Relaxed point defects in AgSbNa2 (Cmcm)

Each is one defect in a periodic cell, named by the atoms that it adds and removes. Nearby atoms may have rearranged, and its site needn't be the most stable one. Unless it was free, the lattice is the bulk crystal's, which may come from another functional.

One Ag vacancy (Ag15Na32Sb16, net moment 0.9 μB), relaxed in r2SCAN+rVV10:
63
Lattice="9.1617 -7.8659 0 -9.1617 -7.8659 0 0 23.5977 -11.4029" pbc="T T T"
Na -2.94 9.023 -9.983
Na 2.94 9.023 -9.983
Sb 0 10.103 -10.033
Na -1.622 12.934 -9.987
Na 1.622 12.934 -9.987
Na -7.531 12.965 -9.977
Na 7.531 12.965 -9.977
Sb -4.574 14.092 -9.976
Sb 4.574 14.092 -9.976
Na -2.955 16.901 -9.977
Na 2.955 16.901 -9.977
Sb 0 18.013 -9.96
Ag 0 7.872 -8.594
Ag -4.583 11.795 -8.552
Ag 4.583 11.795 -8.552
Ag 0 15.707 -8.547
Na -1.628 10.617 -7.151
Na 1.628 10.617 -7.151
Na -1.625 2.761 -7.118
Na 1.625 2.761 -7.118
Sb 0 5.581 -7.139
Na -6.209 6.686 -7.13
Na -2.952 6.7 -7.131
Na 2.952 6.7 -7.131
Na 6.209 6.686 -7.13
Sb -4.585 9.501 -7.124
Sb 4.585 9.501 -7.124
Sb 0 13.414 -7.114
Ag 0 -0.001 -5.697
Ag -4.578 3.933 -5.701
Ag 4.578 3.933 -5.701
Ag 0 7.867 -5.706
Sb 0 -5.548 -4.289
Na -1.628 -2.751 -4.252
Na 1.628 -2.751 -4.252
Sb -4.585 -1.635 -4.279
Sb 4.585 -1.635 -4.279
Na -6.209 1.18 -4.273
Na -2.952 1.166 -4.272
Na 2.952 1.166 -4.272
Na 6.209 1.18 -4.273
Sb 0 2.285 -4.264
Na -1.625 5.105 -4.285
Na 1.625 5.105 -4.285
Ag 0 -7.841 -2.856
Ag -4.583 -3.93 -2.851
Ag 4.583 -3.93 -2.851
Ag 0 -0.006 -2.808
Sb 0 -10.147 -1.443
Na -2.955 -9.035 -1.426
Na 2.955 -9.035 -1.426
Sb -4.574 -6.227 -1.427
Sb 4.574 -6.227 -1.427
Na -7.531 -5.099 -1.425
Na -1.622 -5.068 -1.416
Na 1.622 -5.068 -1.416
Na 7.531 -5.099 -1.425
Sb 0 -2.237 -1.369
Na -2.94 -1.157 -1.42
Na 2.94 -1.157 -1.42
Ag 0 -7.866 0
Ag -4.581 -3.933 0
Ag 4.581 -3.933 0
